Relaxed structures: I4/mcm Fe2B(001) on Fm-3m ZrC(100)

2 cells of Fe2B(001) on 5 of ZrC(100), with [110] along [01-3]; the film is strained by +3.5% and +3.5% in the plane and −3.9% along its normal. The learned potential PET-MAD placed the film on the substrate, for up to three pairs of terminations. DFT then relaxed up to 6 Å on each side of the interface, with the rest of the substrate held and the rest of the film rigid, and the same atoms of each slab alone.

The interface (24 B, 25 C, 48 Fe and 25 Zr atoms), relaxed in r2SCAN+rVV10:
122
Lattice="3.3272 6.6543 0 -6.6543 3.3272 0 0 0 35.84" pbc="T T F"
C -1.665 1.66 6.569
Zr -3.33 3.326 6.645
Zr -0.003 3.326 6.645
C -4.992 4.987 6.569
C -1.665 4.987 6.569
C 1.662 4.987 6.569
Zr -3.33 6.654 6.645
Zr -0.003 6.654 6.645
Zr 3.324 6.654 6.645
C -1.665 8.315 6.569
Zr -1.665 1.665 8.937
C -3.33 3.325 8.899
C -0.003 3.325 8.899
Zr -4.992 4.992 8.937
Zr -1.665 4.992 8.937
Zr 1.662 4.992 8.937
C -3.33 6.652 8.899
C -0.003 6.652 8.899
C 3.324 6.652 8.899
Zr -1.665 8.319 8.937
Zr 0 0 11.258
C -1.664 1.664 11.258
Zr -3.327 3.327 11.258
Zr 0 3.327 11.258
C -4.991 4.991 11.258
C -1.664 4.991 11.258
C 1.664 4.991 11.258
Zr -3.327 6.654 11.258
Zr 0 6.654 11.258
C -1.664 8.318 11.258
Zr -1.663 1.664 13.534
C -0.004 0.003 13.623
C -3.322 3.324 13.624
C -0.003 3.322 13.624
Zr -4.986 4.999 13.574
Zr -1.671 4.995 13.574
Zr 1.673 4.986 13.574
C 0.004 6.659 13.623
Zr -1.667 8.309 13.574
C -3.326 6.654 13.663
Zr -6.642 3.338 15.848
Zr -3.338 3.315 15.849
Zr -0.01 3.339 15.849
Zr 0.014 6.642 15.849
Zr -3.325 6.654 15.95
C -4.995 5 16.195
C -1.672 4.984 16.196
C 1.674 4.996 16.192
C -1.657 8.309 16.192
C -1.663 1.662 16.302
Fe 0.257 1.534 18.11
Fe -3.567 1.789 18.109
Fe -1.531 3.574 18.11
Fe 1.381 3.883 18.065
Fe -3.877 4.702 18.066
Fe -1.37 6.095 18.067
Fe 1.542 6.404 18.109
Fe -2.761 8.606 18.066
B -3.321 6.654 18.915
B -1.656 1.662 19.245
B -4.983 3.326 19.229
B 0.006 4.989 19.229
Fe -0.262 0.28 20.122
Fe -3.05 3.044 20.122
Fe -0.274 3.056 20.122
Fe 0.288 6.922 20.122
Fe 2.029 4.702 20.15
Fe -4.696 5.347 20.151
Fe -2.014 5.277 20.151
Fe -1.944 7.959 20.15
B -4.984 3.326 21.15
B 0.007 4.989 21.15
B -1.656 1.662 21.178
B -3.32 6.653 21.283
Fe 0.287 1.377 22.2
Fe -3.599 1.947 22.2
Fe -1.371 3.605 22.2
Fe 1.385 3.606 22.199
Fe -3.6 4.704 22.199
Fe -1.371 6.373 22.199
Fe 1.386 6.373 22.2
Fe -3.039 8.602 22.199
B -1.656 1.662 23.231
B -4.984 3.326 23.231
B 0.007 4.989 23.231
B -3.32 6.653 23.231
Fe -0.269 0.278 24.246
Fe -3.044 3.046 24.246
Fe -0.272 3.05 24.246
Fe 1.947 4.71 24.246
Fe -4.704 5.265 24.246
Fe -1.932 5.269 24.246
Fe 0.287 6.929 24.246
Fe -1.936 8.04 24.246
B -1.656 1.662 25.262
B -4.984 3.326 25.262
B 0.007 4.989 25.262
B -3.32 6.653 25.262
Fe 0.283 1.383 26.277
Fe -3.596 1.942 26.277
Fe -1.377 3.602 26.277
Fe 1.395 3.605 26.277
Fe -3.6 4.713 26.277
Fe -1.38 6.373 26.277
Fe 1.391 6.377 26.277
Fe -3.04 8.593 26.277
B -1.656 1.662 27.292
B -4.984 3.326 27.292
B 0.007 4.989 27.292
B -3.32 6.653 27.292
Fe -0.269 0.278 28.308
Fe -3.044 3.046 28.308
Fe -0.272 3.05 28.308
Fe 1.947 4.71 28.308
Fe -4.704 5.265 28.308
Fe -1.932 5.269 28.308
Fe 0.287 6.929 28.308
Fe -1.936 8.04 28.308
B -1.656 1.662 29.323
B -4.984 3.326 29.323
B 0.007 4.989 29.323
B -3.32 6.653 29.323

The strained slab of I4/mcm Fe2B(001) alone (24 B and 48 Fe atoms), relaxed in r2SCAN+rVV10:
72
Lattice="3.3272 6.6543 0 -6.6543 3.3272 0 0 0 25.6" pbc="T T F"
Fe 0.276 1.365 7.159
Fe -3.587 1.958 7.16
Fe -1.358 3.593 7.159
Fe 1.404 3.622 7.16
Fe -3.616 4.722 7.16
Fe -1.388 6.356 7.159
Fe 1.375 6.385 7.16
Fe -3.022 8.584 7.159
B -1.655 1.662 8.162
B -4.983 3.326 8.162
B 0.008 4.989 8.162
B -3.319 6.653 8.162
Fe -0.26 0.293 9.197
Fe -3.05 3.031 9.197
Fe -0.287 3.057 9.197
Fe 1.94 4.694 9.197
Fe -4.688 5.258 9.197
Fe -1.924 5.284 9.197
Fe 0.303 6.921 9.197
Fe -1.95 8.048 9.197
B -1.655 1.662 10.222
B -4.983 3.326 10.222
B 0.008 4.989 10.222
B -3.319 6.653 10.222
Fe 0.283 1.381 11.257
Fe -3.594 1.943 11.257
Fe -1.374 3.601 11.257
Fe 1.396 3.607 11.257
Fe -3.6 4.714 11.257
Fe -1.38 6.372 11.257
Fe 1.39 6.378 11.257
Fe -3.038 8.592 11.257
B -1.655 1.662 12.292
B -4.983 3.326 12.292
B 0.008 4.989 12.292
B -3.319 6.653 12.292
Fe -0.268 0.278 13.308
Fe -3.043 3.046 13.308
Fe -0.272 3.05 13.308
Fe 1.948 4.709 13.308
Fe -4.703 5.265 13.308
Fe -1.932 5.269 13.308
Fe 0.288 6.929 13.308
Fe -1.935 8.04 13.308
B -1.655 1.662 14.323
B -4.983 3.326 14.323
B 0.008 4.989 14.323
B -3.319 6.653 14.323
Fe 0.284 1.382 15.338
Fe -3.595 1.942 15.338
Fe -1.376 3.602 15.338
Fe 1.396 3.605 15.338
Fe -3.599 4.713 15.338
Fe -1.379 6.373 15.338
Fe 1.392 6.377 15.338
Fe -3.039 8.592 15.338
B -1.655 1.662 16.354
B -4.983 3.326 16.354
B 0.008 4.989 16.354
B -3.319 6.653 16.354
Fe -0.268 0.278 17.369
Fe -3.043 3.046 17.369
Fe -0.272 3.05 17.369
Fe 1.948 4.709 17.369
Fe -4.703 5.265 17.369
Fe -1.932 5.269 17.369
Fe 0.288 6.929 17.369
Fe -1.935 8.04 17.369
B -1.655 1.662 18.384
B -4.983 3.326 18.384
B 0.008 4.989 18.384
B -3.319 6.653 18.384

The interface (24 B, 25 C, 48 Fe and 25 Zr atoms), relaxed in r2SCAN+rVV10:
122
Lattice="3.3272 6.6543 0 -6.6543 3.3272 0 0 0 35.84" pbc="T T F"
C -1.665 1.66 6.508
C -4.992 4.987 6.508
C -1.665 4.987 6.508
C 1.662 4.987 6.508
C -1.665 8.315 6.508
Zr -3.33 3.326 6.583
Zr -0.003 3.326 6.583
Zr -3.33 6.654 6.583
Zr -0.003 6.654 6.583
Zr 3.324 6.654 6.583
C -3.33 3.325 8.838
C -0.003 3.325 8.838
C -3.33 6.652 8.838
C -0.003 6.652 8.838
C 3.324 6.652 8.838
Zr -1.665 1.665 8.876
Zr -4.992 4.992 8.876
Zr -1.665 4.992 8.876
Zr 1.662 4.992 8.876
Zr -1.665 8.319 8.876
Zr 0 0 11.197
C -1.664 1.664 11.197
Zr -3.327 3.327 11.197
Zr 0 3.327 11.197
C -4.991 4.991 11.197
C -1.664 4.991 11.197
C 1.664 4.991 11.197
Zr -3.327 6.654 11.197
Zr 0 6.654 11.197
C -1.664 8.318 11.197
Zr -1.649 1.686 13.471
Zr -5.004 4.968 13.472
Zr -1.686 5.005 13.472
Zr 1.665 4.99 13.476
Zr -1.64 8.304 13.472
C -6.639 3.329 13.554
C -0.014 3.325 13.553
C -3.325 6.639 13.554
C -0.001 6.669 13.553
C -3.326 3.327 13.684
Zr -0.027 3.492 15.789
Zr -3.489 6.625 15.79
Zr 0.168 6.683 15.789
Zr -3.296 9.816 15.789
C 1.665 4.991 15.937
Zr -3.324 3.327 16.038
C -1.498 1.635 16.487
C -5.152 5.019 16.482
C -1.632 5.154 16.485
C -1.689 8.154 16.485
B 0.004 1.663 17.31
B -1.659 6.654 17.309
Fe -1.411 3.016 18.165
Fe 1.406 3.121 18.158
Fe -5.232 3.638 18.163
Fe -3.01 5.238 18.165
Fe -0.2 5.253 18.158
Fe 1.932 6.861 18.16
Fe -3.114 8.054 18.16
Fe -0.305 8.071 18.163
B 0.006 1.663 19.184
B -3.321 3.327 19.181
B -1.657 6.654 19.184
B 1.67 4.99 19.275
Fe -1.947 1.938 20.204
Fe 0.279 3.59 20.203
Fe -4.694 4.715 20.203
Fe -1.932 4.7 20.204
Fe 0.27 6.381 20.203
Fe 3.062 6.391 20.204
Fe -3.583 6.926 20.204
Fe -1.381 8.607 20.204
B 0.007 1.663 21.224
B -3.32 3.327 21.237
B 1.67 4.99 21.229
B -1.657 6.654 21.224
Fe -1.376 3.047 22.257
Fe 1.381 3.05 22.256
Fe -5.264 3.607 22.257
Fe -3.04 5.271 22.257
Fe -0.27 5.28 22.256
Fe 1.96 6.931 22.256
Fe -3.043 8.028 22.256
Fe -0.274 8.037 22.257
B 0.007 1.663 23.293
B -3.32 3.327 23.293
B 1.67 4.99 23.293
B -1.657 6.654 23.293
Fe -1.933 1.943 24.308
Fe 0.286 3.603 24.308
Fe -4.708 4.711 24.308
Fe -1.936 4.714 24.308
Fe 0.283 6.374 24.308
Fe 3.054 6.378 24.308
Fe -3.596 6.934 24.308
Fe -1.377 8.594 24.308
B 0.007 1.663 25.323
B -3.32 3.327 25.323
B 1.67 4.99 25.323
B -1.657 6.654 25.323
Fe -1.381 3.047 26.339
Fe 1.391 3.051 26.339
Fe -5.26 3.607 26.339
Fe -3.041 5.266 26.339
Fe -0.269 5.27 26.339
Fe 1.95 6.93 26.339
Fe -3.044 8.038 26.339
Fe -0.273 8.041 26.339
B 0.007 1.663 27.354
B -3.32 3.327 27.354
B 1.67 4.99 27.354
B -1.657 6.654 27.354
Fe -1.933 1.943 28.369
Fe 0.286 3.603 28.369
Fe -4.708 4.711 28.369
Fe -1.936 4.714 28.369
Fe 0.283 6.374 28.369
Fe 3.054 6.378 28.369
Fe -3.596 6.934 28.369
Fe -1.377 8.594 28.369
B -3.32 3.327 29.385
B 1.67 4.99 29.385

The strained slab of I4/mcm Fe2B(001) alone (24 B and 48 Fe atoms), relaxed in r2SCAN+rVV10:
72
Lattice="3.3272 6.6543 0 -6.6543 3.3272 0 0 0 25.6" pbc="T T F"
B 0.008 1.663 6.986
B -1.655 6.654 6.986
Fe -1.379 3.014 7.655
Fe 1.36 3.049 7.655
Fe -5.26 3.638 7.655
Fe -3.007 5.267 7.655
Fe -0.269 5.301 7.655
Fe 1.984 6.93 7.655
Fe -3.042 8.005 7.655
Fe -0.303 8.04 7.655
B -3.319 3.326 8.669
B 1.672 4.99 8.669
B 0.008 1.663 8.797
B -1.655 6.653 8.797
Fe -1.945 1.957 9.705
Fe 0.302 3.616 9.705
Fe -4.693 4.696 9.705
Fe -1.949 4.7 9.705
Fe 0.298 6.359 9.705
Fe 3.041 6.364 9.705
Fe -3.608 6.947 9.705
Fe -1.361 8.607 9.705
B 0.008 1.663 10.723
B -3.319 3.326 10.731
B 1.672 4.99 10.731
B -1.655 6.653 10.723
Fe -1.376 3.042 11.764
Fe 1.388 3.047 11.764
Fe -5.261 3.611 11.764
Fe -3.035 5.269 11.764
Fe -0.271 5.274 11.764
Fe 1.956 6.932 11.764
Fe -3.04 8.033 11.764
Fe -0.276 8.038 11.764
B 0.008 1.663 12.8
B -3.319 3.326 12.8
B 1.672 4.99 12.8
B -1.655 6.654 12.8
Fe -1.931 1.942 13.815
Fe 0.288 3.603 13.815
Fe -4.706 4.71 13.815
Fe -1.935 4.714 13.815
Fe 0.284 6.374 13.815
Fe 3.056 6.378 13.815
Fe -3.595 6.933 13.815
Fe -1.376 8.593 13.815
B 0.008 1.663 14.831
B -3.319 3.326 14.831
B 1.672 4.99 14.831
B -1.655 6.654 14.831
Fe -1.379 3.047 15.846
Fe 1.392 3.05 15.846
Fe -5.259 3.606 15.846
Fe -3.039 5.266 15.846
Fe -0.268 5.27 15.846
Fe 1.951 6.93 15.846
Fe -3.043 8.038 15.846
Fe -0.271 8.041 15.846
B 0.008 1.663 16.861
B -3.319 3.326 16.861
B 1.672 4.99 16.861
B -1.655 6.654 16.861
Fe -1.931 1.942 17.877
Fe 0.288 3.603 17.877
Fe -4.706 4.71 17.877
Fe -1.935 4.714 17.877
Fe 0.284 6.374 17.877
Fe 3.056 6.378 17.877
Fe -3.595 6.933 17.877
Fe -1.376 8.593 17.877
B -3.319 3.326 18.892
B 1.672 4.99 18.892

The interface (24 B, 25 C, 48 Fe and 25 Zr atoms), relaxed in r2SCAN+rVV10:
122
Lattice="3.3272 6.6543 0 -6.6543 3.3272 0 0 0 35.84" pbc="T T F"
C -1.665 1.66 6.809
C -4.992 4.987 6.809
C -1.665 4.987 6.809
C 1.662 4.987 6.809
C -1.665 8.315 6.809
Zr -3.33 3.326 6.885
Zr -0.003 3.326 6.885
Zr -3.33 6.654 6.885
Zr -0.003 6.654 6.885
Zr 3.324 6.654 6.885
C -3.33 3.325 9.14
C -0.003 3.325 9.14
C -3.33 6.652 9.14
C -0.003 6.652 9.14
C 3.324 6.652 9.14
Zr -1.665 1.665 9.178
Zr -4.992 4.992 9.178
Zr -1.665 4.992 9.178
Zr 1.662 4.992 9.178
Zr -1.665 8.319 9.178
Zr 0 0 11.498
C -1.664 1.664 11.498
Zr -3.327 3.327 11.498
Zr 0 3.327 11.498
C -4.991 4.991 11.498
C -1.664 4.991 11.498
C 1.664 4.991 11.498
Zr -3.327 6.654 11.498
Zr 0 6.654 11.498
C -1.664 8.318 11.498
Zr 1.679 5.023 13.736
Zr -1.662 1.685 13.779
Zr -1.644 4.987 13.824
Zr -1.687 8.341 13.799
C -3.311 3.313 13.902
C 0.017 3.36 13.889
Zr -4.985 5.014 13.864
C -3.327 6.699 13.875
C 0.023 6.686 13.887
C 3.301 6.663 13.963
C -4.943 5.006 16.13
Zr -0.114 6.722 16.121
Zr -3.298 3.372 16.183
Zr 0.12 3.446 16.184
C -1.688 5.051 16.172
Zr -3.258 6.538 16.171
Zr 0.061 0.155 16.287
C -1.766 8.344 16.701
C -1.463 1.903 16.866
C 1.328 5.229 17.306
B -4.707 4.947 17.694
B -2.814 8.231 17.921
B -1.419 3.08 17.966
B 0.545 6.312 18.236
Fe -2.609 1.65 18.685
Fe -4.824 2.95 18.694
Fe -2.662 4.649 18.662
Fe -1.469 6.843 18.706
Fe -4.384 6.911 18.7
Fe 0.058 1.768 18.758
Fe -0.057 4.497 18.755
Fe 2.42 6.124 18.822
B -4.622 4.907 19.588
B -1.337 3.165 19.805
B -2.872 8.159 19.798
B 0.405 6.486 19.941
Fe -1.54 1.253 20.817
Fe 0.679 2.878 20.784
Fe -5.949 3.475 20.774
Fe -3.257 3.483 20.764
Fe -1.025 5.096 20.833
Fe 1.816 5.088 20.844
Fe -3.226 6.206 20.755
Fe -0.989 7.9 20.806
B -1.283 3.172 21.823
B 0.397 6.497 21.822
B -2.912 8.162 21.822
B -4.592 4.846 21.87
Fe -2.649 1.787 22.853
Fe 0.122 1.791 22.853
Fe -4.872 2.899 22.853
Fe -2.653 4.559 22.853
Fe 0.119 4.562 22.853
Fe 2.338 6.222 22.853
Fe -4.313 6.778 22.853
Fe -1.541 6.781 22.853
B -1.265 3.175 23.868
B -4.592 4.838 23.868
B 0.398 6.502 23.868
B -2.929 8.165 23.868
Fe -1.545 1.235 24.883
Fe 0.674 2.895 24.883
Fe -5.976 3.451 24.883
Fe -3.205 3.454 24.883
Fe -0.986 5.114 24.883
Fe 1.786 5.118 24.883
Fe -3.208 6.226 24.883
Fe -0.989 7.886 24.883
B -1.265 3.175 25.899
B -4.592 4.838 25.899
B 0.398 6.502 25.899
B -2.929 8.165 25.899
Fe -2.649 1.787 26.914
Fe 0.122 1.791 26.914
Fe -4.872 2.899 26.914
Fe -2.653 4.559 26.914
Fe 0.119 4.562 26.914
Fe 2.338 6.222 26.914
Fe -4.313 6.778 26.914
Fe -1.541 6.781 26.914
B -1.265 3.175 27.929
B -4.592 4.838 27.929
B 0.398 6.502 27.929
B -2.929 8.165 27.929
Fe -1.545 1.235 28.945
Fe 0.674 2.895 28.945
Fe -5.976 3.451 28.945
Fe -3.205 3.454 28.945
Fe -0.986 5.114 28.945
Fe 1.786 5.118 28.945
Fe -3.208 6.226 28.945
Fe -0.989 7.886 28.945

The strained slab of I4/mcm Fe2B(001) alone (24 B and 48 Fe atoms), relaxed in r2SCAN+rVV10:
72
Lattice="3.3272 6.6543 0 -6.6543 3.3272 0 0 0 25.6" pbc="T T F"
B -1.268 3.237 7.519
B -4.595 4.9 7.519
B 0.396 6.564 7.519
B -2.931 8.227 7.519
Fe -2.627 1.836 8.137
Fe 0.132 1.878 8.137
Fe -4.9 2.973 8.137
Fe -2.668 4.595 8.137
Fe 0.091 4.637 8.137
Fe 2.323 6.259 8.137
Fe -4.29 6.827 8.137
Fe -1.531 6.869 8.137
B -1.268 3.237 9.328
B -4.595 4.901 9.328
B 0.395 6.564 9.328
B -2.932 8.227 9.328
Fe -1.55 1.298 10.244
Fe 0.67 2.955 10.244
Fe -5.977 3.512 10.244
Fe -3.207 3.519 10.244
Fe -0.986 5.175 10.244
Fe 1.784 5.183 10.244
Fe -3.214 6.289 10.244
Fe -0.993 7.945 10.244
B -1.268 3.237 11.244
B -4.595 4.9 11.244
B 0.396 6.564 11.244
B -2.932 8.227 11.244
Fe -2.652 1.849 12.292
Fe 0.119 1.853 12.292
Fe -4.875 2.961 12.292
Fe -2.655 4.621 12.292
Fe 0.116 4.624 12.292
Fe 2.335 6.284 12.292
Fe -4.316 6.84 12.292
Fe -1.544 6.844 12.292
B -1.268 3.237 13.308
B -4.595 4.9 13.308
B 0.396 6.564 13.308
B -2.932 8.227 13.308
Fe -1.548 1.297 14.323
Fe 0.672 2.957 14.323
Fe -5.979 3.513 14.323
Fe -3.208 3.516 14.323
Fe -0.988 5.176 14.323
Fe 1.783 5.18 14.323
Fe -3.211 6.288 14.323
Fe -0.992 7.948 14.323
B -1.268 3.237 15.338
B -4.595 4.9 15.338
B 0.396 6.564 15.338
B -2.932 8.227 15.338
Fe -2.652 1.849 16.354
Fe 0.119 1.853 16.354
Fe -4.875 2.961 16.354
Fe -2.655 4.621 16.354
Fe 0.116 4.624 16.354
Fe 2.335 6.284 16.354
Fe -4.316 6.84 16.354
Fe -1.544 6.844 16.354
B -1.268 3.237 17.369
B -4.595 4.9 17.369
B 0.396 6.564 17.369
B -2.932 8.227 17.369
Fe -1.548 1.297 18.384
Fe 0.672 2.957 18.384
Fe -5.979 3.513 18.384
Fe -3.208 3.516 18.384
Fe -0.988 5.176 18.384
Fe 1.783 5.18 18.384
Fe -3.211 6.288 18.384
Fe -0.992 7.948 18.384
